Relaxed structures from a DFT study of Pd on Mg's site in MgO (Fm-3m)

They can include metastable forms and reference structures, such as a clean host or a free molecule. Learned potentials proposed many of the starting structures, and made any amorphous part.

A periodic cell (Mg79O80Pd, charge -1, net moment 1 μB), relaxed in DD-r2SCAN (33.3% exact exchange):
160
Lattice="4.1658 8.3316 -8.3316 8.3316 8.3316 4.1658 8.3316 -8.3316 4.1658" pbc="T T T"
Mg 4.181 8.332 -8.316
O 6.248 5.976 -6.248
Mg 4.198 6.241 -6.248
Mg 8.298 6.241 -6.248
Pd 6.248 8.332 -6.248
Mg 8.298 10.422 -6.248
O 8.332 2.074 -4.162
Mg 10.42 2.081 -4.157
O 12.501 2.088 -4.161
Mg 4.17 4.158 -4.17
Mg 8.326 4.158 -4.17
O 10.414 4.166 -4.165
Mg 12.501 4.174 -4.16
O 4.169 6.244 -4.17
Mg 6.248 6.241 -4.199
O 8.326 6.244 -4.169
Mg 10.407 6.251 -4.173
Mg 8.315 8.332 -4.181
O 10.424 8.332 -4.153
Mg 12.494 8.332 -4.165
O 8.326 10.42 -4.169
Mg 10.407 10.412 -4.173
O 10.414 12.498 -4.165
Mg 12.501 12.49 -4.16
O 12.501 14.576 -4.161
O 6.248 4.124 -4.14
O 6.247 8.332 -4.021
Mg 6.245 0 -2.072
O 8.327 0 -2.082
Mg 10.385 0 -2.083
O 12.351 0 -2.083
O 2.083 2.098 -2.094
Mg 4.157 2.081 -2.075
O 6.246 2.077 -2.072
Mg 8.329 2.088 -2.079
O 10.402 2.098 -2.083
Mg 12.53 2.091 -2.083
O 14.58 2.356 -2.082
O 4.165 4.166 -2.082
Mg 6.246 4.162 -2.081
O 8.33 4.167 -2.081
Mg 10.412 4.17 -2.085
O 12.472 4.208 -2.083
Mg 14.58 4.258 -2.082
O 6.247 6.234 -2.071
Mg 8.321 6.251 -2.087
O 10.403 6.255 -2.084
Mg 12.482 6.261 -2.084
O 14.58 6.278 -2.082
O 8.338 8.332 -2.07
Mg 10.403 8.332 -2.085
O 12.493 8.332 -2.08
Mg 14.58 8.332 -2.082
Mg 8.321 10.413 -2.087
O 10.403 10.409 -2.084
Mg 12.482 10.402 -2.084
O 14.58 10.385 -2.082
Mg 14.58 12.405 -2.082
Mg 10.412 12.494 -2.085
O 12.472 12.455 -2.083
O 2.083 0 -0.143
O 10.413 -4.165 0
Mg 6.243 -2.081 0.01
O 8.331 -2.085 0.001
Mg 10.419 -2.081 -0.009
Mg 4.15 0 0.017
O 6.261 0 -0.006
Mg 8.331 0 0.001
O 10.401 0 0.007
Mg 12.512 0 -0.016
Mg 2.082 2.091 0.034
O 4.161 2.088 0.005
Mg 6.243 2.081 0.01
O 8.331 2.085 0.001
Mg 10.419 2.081 -0.009
O 12.501 2.088 -0.004
Mg 14.579 2.091 -0.033
Mg 4.16 4.174 0.005
O 6.249 4.165 0.001
Mg 8.331 4.166 0.001
O 10.413 4.165 0
Mg 12.501 4.174 -0.004
O 14.579 4.208 0.026
Mg 16.658 4.174 -0.004
Mg 6.251 6.244 0.002
O 8.331 6.247 0.001
Mg 10.411 6.244 -0.001
O 12.493 6.258 0.002
Mg 14.578 6.261 0.015
O 16.663 6.258 0.004
Mg 18.752 6.251 0.009
Mg 8.331 8.332 0.001
O 10.414 8.332 -0.003
Mg 12.497 8.332 0.003
O 14.582 8.332 0.004
Mg 16.665 8.332 0
O 18.736 8.332 -0.011
Mg 10.411 10.419 -0.001
O 12.493 10.405 0.002
Mg 14.578 10.402 0.015
Mg 6.25 -4.169 2.086
O 8.332 -4.167 2.083
Mg 10.416 -4.162 2.082
O 6.26 -2.098 2.084
Mg 8.333 -2.088 2.081
O 10.415 -2.077 2.073
Mg 12.505 -2.08 2.077
O 4.311 0 2.084
Mg 6.276 0 2.085
O 8.335 0 2.084
Mg 10.416 0 2.073
O 12.485 0 2.093
Mg 14.578 0 2.111
O 6.26 2.098 2.084
Mg 8.333 2.088 2.081
O 10.415 2.077 2.073
Mg 12.505 2.081 2.077
O 14.579 2.098 2.095
Mg 6.25 4.17 2.086
O 8.332 4.167 2.083
Mg 10.416 4.162 2.082
O 12.497 4.166 2.083
Mg 14.577 4.17 2.085
O 16.662 4.165 2.084
O 10.414 6.234 2.072
Mg 16.661 6.244 2.086
O 18.733 6.234 2.083
O 6.259 6.255 2.085
Mg 8.341 6.251 2.089
Mg 12.489 6.251 2.09
O 14.578 6.255 2.094
O 8.324 8.332 2.071
Mg 10.415 8.332 2.056
O 12.508 8.332 2.074
O 10.414 -4.124 4.141
O 10.414 4.124 4.141
O 8.33 -2.073 4.163
Mg 10.415 -2.07 4.152
O 12.5 -2.073 4.165
O 10.411 0 4.163
Mg 12.497 0 4.164
O 14.58 0 4.17
O 8.33 2.074 4.163
Mg 10.415 2.071 4.152
O 12.5 2.074 4.165
Mg 14.583 2.088 4.168
O 16.662 2.085 4.166
Mg 12.492 4.158 4.171
O 14.58 4.167 4.167
Mg 16.662 4.166 4.166
Mg 10.414 6.241 4.2
O 12.493 6.244 4.171
O 12.522 -4.124 6.25
O 12.5 0 6.247
O 12.522 4.124 6.25
Mg 12.511 -2.07 6.251
Mg 14.59 0 6.252
Mg 12.511 2.071 6.251
O 14.59 2.077 6.251
Mg 16.672 2.081 6.254

A periodic cell (Mg79O80Pd, charge +1, net moment 1 μB), relaxed in r2SCAN:
160
Lattice="4.2038 8.4076 -8.4076 8.4076 8.4076 4.2038 8.4076 -8.4076 4.2038" pbc="T T T"
O 8.406 4.204 -6.305
Mg 4.202 6.285 -6.283
O 6.299 6.316 -6.315
Mg 6.348 8.408 -6.302
Pd 12.61 0 -4.203
O 8.389 2.109 -4.204
Mg 10.465 2.105 -4.203
O 12.61 2.066 -4.203
Mg 4.201 4.203 -4.2
O 6.298 4.212 -4.206
Mg 8.399 4.208 -4.204
O 10.517 4.194 -4.203
Mg 12.61 4.244 -4.203
O 4.201 6.318 -4.209
Mg 6.307 6.307 -4.203
O 8.407 6.305 -4.205
Mg 10.508 6.309 -4.203
O 12.61 6.309 -4.203
O 6.295 8.408 -4.213
Mg 8.414 8.408 -4.202
O 10.512 8.408 -4.201
Mg 12.61 8.408 -4.203
O 8.407 10.51 -4.205
Mg 10.508 10.506 -4.203
O 12.61 10.507 -4.203
O 10.517 12.621 -4.203
Mg 12.61 12.572 -4.203
O 12.61 14.75 -4.203
Mg 6.305 0 -2.101
O 8.391 0 -2.097
Mg 10.465 0 -2.098
O 12.609 0 -2.136
O 2.097 2.093 -2.092
Mg 4.214 2.106 -2.102
O 6.305 2.107 -2.101
Mg 8.396 2.106 -2.1
O 10.513 2.093 -2.11
Mg 12.609 2.123 -2.08
O 14.707 2.092 -2.111
O 4.202 4.206 -2.1
Mg 6.305 4.208 -2.101
O 8.408 4.206 -2.101
Mg 10.504 4.205 -2.101
O 12.608 4.195 -2.112
Mg 14.714 4.203 -2.102
O 16.814 4.204 -2.101
O 6.305 6.31 -2.101
Mg 8.407 6.304 -2.106
O 10.508 6.305 -2.101
Mg 12.608 6.309 -2.099
O 14.705 6.302 -2.103
Mg 16.802 6.303 -2.102
O 8.406 8.408 -2.107
Mg 10.512 8.408 -2.105
O 12.606 8.408 -2.099
Mg 14.702 8.408 -2.107
O 16.796 8.408 -2.106
Mg 8.407 10.512 -2.106
O 10.508 10.51 -2.101
Mg 12.608 10.506 -2.099
O 14.705 10.514 -2.103
Mg 16.802 10.512 -2.102
Mg 10.504 12.61 -2.101
O 12.608 12.62 -2.112
Mg 14.714 12.612 -2.102
O 10.508 -4.204 0.001
Mg 6.314 -2.109 0.002
O 8.411 -2.105 0.001
Mg 10.504 -2.102 0.003
O 2.218 0 0.001
Mg 4.261 0 0.003
O 6.316 0 0.004
Mg 8.403 0 0.004
O 10.517 0 -0.008
Mg 12.609 0 0.042
Mg 2.145 2.105 0.001
O 4.22 2.109 0.002
Mg 6.314 2.109 0.002
O 8.411 2.105 0.001
Mg 10.504 2.102 0.003
O 12.609 2.09 -0.006
Mg 14.715 2.101 0.001
Mg 4.21 4.208 0.002
O 6.311 4.212 0.004
Mg 8.408 4.203 -0.002
O 10.508 4.204 0.001
Mg 12.609 4.204 0.004
O 14.705 4.196 -0.002
Mg 16.807 4.2 0
Mg 6.302 6.307 0.001
O 8.408 6.318 0.008
Mg 10.512 6.305 -0.001
O 12.606 6.302 0.001
Mg 14.703 6.298 0
O 16.796 6.299 0
Mg 18.872 6.303 0.001
Mg 8.408 8.408 -0.039
O 10.5 8.408 0.01
Mg 12.614 8.408 -0.002
O 14.7 8.408 -0.002
Mg 16.756 8.408 -0.001
O 18.799 8.408 0.001
Mg 10.512 10.51 -0.001
O 12.606 10.513 0.001
Mg 14.703 10.517 0
Mg 6.303 -4.204 2.104
O 8.409 -4.213 2.114
Mg 10.512 -4.202 2.104
Mg 4.215 -2.104 2.104
O 6.311 -2.106 2.105
Mg 8.408 -2.099 2.101
O 10.509 -2.103 2.103
Mg 12.61 -2.104 2.108
O 4.22 0 2.108
Mg 6.315 0 2.109
O 8.411 0 2.101
Mg 10.504 0 2.107
O 12.611 0 2.109
Mg 14.712 0 2.103
Mg 4.215 2.104 2.104
O 6.311 2.106 2.105
Mg 8.408 2.099 2.101
O 10.509 2.103 2.103
Mg 12.61 2.104 2.108
O 14.712 2.097 2.103
Mg 6.303 4.205 2.104
O 8.409 4.213 2.114
Mg 10.512 4.202 2.104
O 12.609 4.201 2.103
Mg 14.712 4.2 2.103
O 16.815 4.201 2.103
O 6.31 6.316 2.113
Mg 8.407 6.285 2.082
O 10.504 6.315 2.112
Mg 12.621 6.302 2.102
O 14.712 6.301 2.103
Mg 16.803 6.302 2.104
O 18.92 6.315 2.094
O 8.407 8.408 2.138
Mg 10.552 8.408 2.1
O 12.625 8.408 2.099
O 10.5 -4.214 4.205
Mg 10.509 -2.099 4.205
O 12.61 -2.102 4.207
O 10.505 0 4.203
Mg 12.603 0 4.205
O 14.721 0 4.215
Mg 10.509 2.099 4.205
O 12.61 2.102 4.207
Mg 14.71 2.101 4.205
O 16.816 2.09 4.211
O 10.5 4.214 4.205
Mg 12.618 4.2 4.206
O 14.719 4.196 4.208
Mg 16.816 4.204 4.202
Mg 10.552 6.303 4.205
O 12.628 6.299 4.206
Mg 14.669 0 6.304
O 14.717 2.092 6.317
Mg 16.815 2.123 6.285

A periodic cell (Mg79O80Pd, net moment 2 μB), relaxed in r2SCAN:
160
Lattice="4.2038 8.4076 -8.4076 8.4076 8.4076 4.2038 8.4076 -8.4076 4.2038" pbc="T T T"
O 8.406 4.204 -6.305
Mg 4.202 6.298 -6.297
O 6.3 6.309 -6.308
Mg 6.311 8.408 -6.297
O 8.415 8.408 -6.298
Pd 12.61 0 -4.203
O 8.397 2.109 -4.204
Mg 10.501 2.11 -4.203
O 12.61 2.206 -4.203
Mg 4.201 4.202 -4.2
O 6.303 4.206 -4.203
Mg 8.403 4.206 -4.204
O 10.502 4.214 -4.203
Mg 12.61 4.239 -4.203
O 4.201 6.299 -4.193
Mg 6.302 6.306 -4.201
O 8.403 6.306 -4.204
Mg 10.504 6.309 -4.203
O 12.61 6.313 -4.203
O 6.309 8.408 -4.194
Mg 8.407 8.408 -4.202
O 10.509 8.408 -4.201
Mg 12.61 8.408 -4.203
O 8.403 10.509 -4.204
Mg 10.504 10.506 -4.203
O 12.61 10.503 -4.203
O 10.502 12.602 -4.203
Mg 12.61 12.577 -4.203
O 12.61 14.609 -4.203
Mg 6.304 0 -2.101
O 8.397 0 -2.096
Mg 10.501 0 -2.094
O 2.097 2.099 -2.097
Mg 4.204 2.101 -2.099
O 6.304 2.103 -2.101
Mg 8.404 2.101 -2.103
O 10.512 2.099 -2.105
Mg 12.61 2.11 -2.094
O 14.708 2.099 -2.105
O 4.202 4.202 -2.099
Mg 6.304 4.204 -2.101
O 8.407 4.202 -2.103
Mg 10.509 4.206 -2.102
O 12.61 4.214 -2.094
Mg 14.711 4.206 -2.102
O 16.814 4.204 -2.101
O 6.304 6.305 -2.101
Mg 8.406 6.301 -2.105
O 10.508 6.307 -2.103
Mg 12.61 6.309 -2.097
O 14.71 6.307 -2.101
Mg 16.812 6.306 -2.1
O 8.408 8.408 -2.106
Mg 10.512 8.408 -2.104
O 12.612 8.408 -2.102
Mg 14.709 8.408 -2.105
Mg 8.406 10.514 -2.105
O 10.508 10.508 -2.103
Mg 12.61 10.506 -2.097
O 14.71 10.508 -2.101
Mg 16.812 10.509 -2.1
Mg 10.509 12.609 -2.102
O 12.61 12.602 -2.094
Mg 14.711 12.609 -2.102
O 12.61 0 -1.997
O 10.508 -4.204 0.001
Mg 6.308 -2.106 0.001
O 8.408 -2.101 -0.002
Mg 10.509 -2.101 0.003
O 2.205 0 0.002
Mg 4.236 0 0.003
O 6.309 0 0.003
Mg 8.405 0 0.001
O 10.501 0 0.01
Mg 12.608 0 0.035
Mg 2.108 2.11 0.001
O 4.212 2.108 0.002
Mg 6.308 2.106 0.001
O 8.408 2.101 -0.002
Mg 10.509 2.102 0.003
O 12.609 2.108 0.011
Mg 14.71 2.101 0.003
Mg 4.206 4.206 0.002
O 6.306 4.206 0.002
Mg 8.408 4.202 -0.002
O 10.508 4.204 0.001
Mg 12.609 4.206 0.004
O 14.71 4.202 0
Mg 16.811 4.202 0
Mg 6.307 6.306 -0.001
O 8.407 6.299 -0.008
Mg 10.507 6.306 -0.001
O 12.609 6.306 0.004
Mg 14.708 6.301 0.001
O 16.804 6.299 0
Mg 18.908 6.298 0.001
Mg 8.408 8.408 -0.033
O 10.515 8.408 -0.008
Mg 12.611 8.408 0.001
O 14.707 8.408 -0.001
Mg 16.78 8.408 -0.001
O 18.812 8.408 0
Mg 10.507 10.509 -0.001
O 12.609 10.509 0.004
Mg 14.708 10.514 0.001
O 8.407 8.408 1.999
Mg 6.306 -4.201 2.104
O 8.407 -4.194 2.096
Mg 10.508 -4.201 2.104
Mg 4.205 -2.101 2.102
O 6.306 -2.1 2.103
Mg 8.407 -2.099 2.099
O 10.508 -2.1 2.105
Mg 12.61 -2.106 2.107
Mg 6.307 0 2.107
O 8.405 0 2.104
Mg 10.504 0 2.106
O 12.608 0 2.108
Mg 14.712 0 2.103
Mg 4.205 2.102 2.102
O 6.306 2.101 2.103
Mg 8.407 2.099 2.099
O 10.508 2.101 2.105
Mg 12.61 2.106 2.107
O 14.712 2.103 2.103
Mg 6.306 4.202 2.104
O 8.407 4.194 2.096
Mg 10.507 4.202 2.104
O 12.61 4.206 2.105
Mg 14.712 4.204 2.103
O 16.815 4.206 2.101
O 6.309 6.309 2.107
Mg 8.407 6.298 2.096
O 10.505 6.309 2.107
Mg 12.612 6.306 2.105
O 14.712 6.305 2.103
Mg 16.812 6.306 2.101
O 18.92 6.309 2.099
Mg 10.516 8.408 2.096
O 12.619 8.408 2.098
O 10.515 -4.194 4.205
Mg 10.512 -2.099 4.205
O 12.613 -2.101 4.206
O 10.507 0 4.203
Mg 12.61 0 4.204
O 14.708 0 4.196
Mg 10.512 2.099 4.205
O 12.613 2.101 4.206
Mg 14.714 2.101 4.203
O 16.815 2.108 4.195
O 10.515 4.194 4.205
Mg 12.613 4.202 4.206
O 14.714 4.202 4.205
Mg 16.815 4.206 4.202
Mg 10.516 6.298 4.205
O 12.62 6.299 4.206
O 12.601 0 6.3
Mg 14.705 0 6.299
O 14.716 2.099 6.31
Mg 16.814 2.11 6.299

A periodic cell (Mg79O80Pd, charge -1, net moment 1 μB), relaxed in r2SCAN:
160
Lattice="4.2038 8.4076 -8.4076 8.4076 8.4076 4.2038 8.4076 -8.4076 4.2038" pbc="T T T"
Mg 4.22 8.408 -8.388
O 6.304 6.023 -6.305
Mg 4.24 6.299 -6.305
Mg 8.369 6.299 -6.304
Pd 6.304 8.408 -6.305
Mg 8.369 10.517 -6.304
O 8.407 2.092 -4.199
Mg 10.516 2.1 -4.194
O 12.615 2.107 -4.198
Mg 4.207 4.195 -4.208
O 6.304 4.16 -4.177
Mg 8.401 4.195 -4.208
O 10.508 4.204 -4.203
Mg 12.615 4.213 -4.198
O 4.207 6.301 -4.208
Mg 6.304 6.298 -4.241
O 8.401 6.301 -4.207
Mg 10.501 6.308 -4.211
Mg 8.388 8.408 -4.221
O 10.517 8.408 -4.192
Mg 12.607 8.408 -4.203
O 8.401 10.515 -4.207
Mg 10.501 10.507 -4.211
O 10.508 12.612 -4.203
Mg 12.615 12.603 -4.198
O 12.615 14.708 -4.198
O 6.304 8.408 -4.061
Mg 6.301 0 -2.089
O 8.402 0 -2.1
Mg 10.478 0 -2.102
O 12.463 0 -2.101
O 2.101 2.116 -2.111
Mg 4.194 2.1 -2.093
O 6.302 2.096 -2.089
Mg 8.404 2.107 -2.097
O 10.497 2.117 -2.101
Mg 12.648 2.109 -2.101
O 14.712 2.385 -2.101
O 4.202 4.204 -2.101
Mg 6.302 4.201 -2.1
O 8.405 4.205 -2.1
Mg 10.507 4.208 -2.103
O 12.584 4.248 -2.101
Mg 14.712 4.302 -2.101
O 6.304 6.292 -2.091
Mg 8.396 6.308 -2.107
O 10.497 6.312 -2.103
Mg 12.594 6.319 -2.102
O 14.712 6.337 -2.101
O 8.412 8.408 -2.089
Mg 10.497 8.408 -2.104
O 12.606 8.408 -2.098
Mg 14.712 8.408 -2.101
Mg 8.396 10.508 -2.107
O 10.497 10.503 -2.103
Mg 12.594 10.496 -2.102
O 14.712 10.479 -2.101
Mg 14.712 12.514 -2.101
Mg 10.507 12.608 -2.103
O 12.584 12.568 -2.101
O 2.101 0 -0.141
O 10.507 -4.203 0.001
Mg 6.299 -2.1 0.011
O 8.406 -2.104 0.001
Mg 10.514 -2.1 -0.009
Mg 4.186 0 0.021
O 6.317 0 -0.005
Mg 8.406 0 0.001
O 10.496 0 0.007
Mg 12.627 0 -0.018
Mg 2.101 2.11 0.04
O 4.198 2.107 0.006
Mg 6.299 2.101 0.011
O 8.406 2.104 0.001
Mg 10.514 2.101 -0.009
O 12.614 2.107 -0.004
Mg 14.712 2.11 -0.038
Mg 4.198 4.213 0.006
O 6.305 4.204 0.002
Mg 8.406 4.204 0.001
O 10.507 4.204 0.001
Mg 12.615 4.213 -0.004
O 14.712 4.248 0.027
Mg 16.809 4.213 -0.004
Mg 6.308 6.301 0.003
O 8.406 6.304 0.001
Mg 10.505 6.301 0
O 12.606 6.316 0.003
Mg 14.71 6.319 0.017
O 16.815 6.316 0.005
Mg 18.923 6.308 0.01
Mg 8.406 8.408 0.001
O 10.508 8.408 -0.002
Mg 12.61 8.408 0.004
O 14.714 8.408 0.005
Mg 16.817 8.408 0.001
O 18.907 8.408 -0.01
Mg 10.505 10.514 0
O 12.606 10.5 0.003
Mg 14.71 10.496 0.017
Mg 6.306 -4.207 2.106
O 8.407 -4.204 2.102
Mg 10.511 -4.2 2.102
O 6.316 -2.116 2.103
Mg 8.408 -2.107 2.1
O 10.51 -2.095 2.092
Mg 12.619 -2.099 2.095
O 4.35 0 2.104
Mg 6.334 0 2.104
O 8.41 0 2.103
Mg 10.511 0 2.091
O 12.6 0 2.111
Mg 14.711 0 2.131
O 6.316 2.117 2.103
Mg 8.408 2.107 2.1
O 10.51 2.096 2.092
Mg 12.619 2.1 2.095
O 14.712 2.116 2.113
Mg 6.306 4.208 2.106
O 8.407 4.205 2.102
Mg 10.511 4.201 2.102
O 12.61 4.204 2.103
Mg 14.709 4.207 2.104
O 16.813 4.203 2.104
O 6.316 6.312 2.105
Mg 8.416 6.308 2.109
O 10.509 6.292 2.093
Mg 12.601 6.308 2.111
O 14.71 6.312 2.114
Mg 16.812 6.301 2.106
O 18.904 6.291 2.103
O 8.401 8.408 2.092
Mg 10.509 8.408 2.075
O 12.62 8.408 2.095
O 10.508 -4.16 4.179
O 8.405 -2.092 4.201
Mg 10.51 -2.088 4.189
O 12.614 -2.092 4.203
O 10.506 0 4.201
Mg 12.611 0 4.202
O 14.713 0 4.208
O 8.405 2.092 4.201
Mg 10.51 2.089 4.189
O 12.614 2.092 4.203
Mg 14.715 2.107 4.206
O 16.814 2.104 4.205
O 10.508 4.16 4.179
Mg 12.605 4.195 4.21
O 14.713 4.204 4.205
Mg 16.814 4.204 4.205
Mg 10.508 6.298 4.244
O 12.606 6.301 4.21
O 12.636 -4.16 6.307
Mg 12.626 -2.088 6.308
O 12.614 0 6.304
Mg 14.724 0 6.31
Mg 12.626 2.089 6.308
O 14.723 2.096 6.309
Mg 16.824 2.1 6.313
O 12.636 4.16 6.307
